Relaxed point defects in Ba2MnMoO6 (Fm-3m)

Each is one defect in a periodic cell, named by the atoms that it adds and removes. Nearby atoms may have rearranged, and its site needn't be the most stable one. Unless it was free, the lattice is the bulk crystal's, which may come from another functional.

One O vacancy (Ba12Mn6Mo6O35), relaxed in r2SCAN+U:
59
Lattice="4.101 8.2019 -4.101 -4.101 -4.101 -8.2019 4.101 16.4038 20.5048" pbc="T T T"
O -0.765 2.16 -8.226
O -0.781 4.078 -6.3
Ba 1.299 6.173 -6.163
Ba -2.804 -1.974 -6.036
O -0.765 1.933 -4.093
Mn -0.726 4.096 -4.1
O 1.433 4.13 -4.098
O 1.148 8.181 -4.089
Mn 3.199 8.188 -4.09
O -2.795 0.088 -4.043
O -0.655 0.016 -2.029
Ba 1.287 6.125 -2.041
O 3.46 8.195 -1.976
Ba 1.285 10.246 -2.044
O -0.762 4.05 -1.917
O 1.44 8.184 -0.105
O -0.696 2.136 0.045
Mo -0.742 4.07 0.002
O 1.163 4.125 -0.002
O -0.771 5.99 -0.031
Mo 3.356 8.187 -0.009
O 3.319 10.114 0.003
Mn 3.333 12.31 0.011
O -0.765 4.12 1.935
Ba 1.323 6.108 2.026
Ba 1.302 10.227 1.991
O 3.308 12.316 2.192
O -1.175 6.412 4.107
O 1.242 8.191 4.116
O 3.35 10.345 4.086
O 1.375 12.191 4.103
Mo 3.3 12.26 4.121
Mn 3.33 16.378 4.099
O 3.284 14.181 4.152
O 3.331 12.255 6.024
O -0.764 8.193 6.1
Ba 1.308 6.118 6.195
Ba 1.279 10.264 6.238
O 3.352 16.434 6.285
O 1.422 8.148 8.225
O 1.227 12.295 8.173
Mn 3.349 12.285 8.228
O 3.35 14.489 8.165
Mo 3.371 16.41 8.196
O 5.279 16.357 8.215
O 3.427 18.347 8.249
O 3.345 16.357 10.139
Ba 1.285 10.236 10.157
Ba 1.295 14.353 10.158
O 3.41 12.293 10.32
Ba 5.378 18.397 10.344
Mo 3.474 12.294 12.315
O 2.929 14.073 12.306
Mn 3.308 16.38 12.319
O 5.266 20.497 12.335
O 3.32 16.375 14.425
Ba 5.378 18.404 14.384
Mo 3.344 16.422 16.434
O 3.293 14.506 16.462
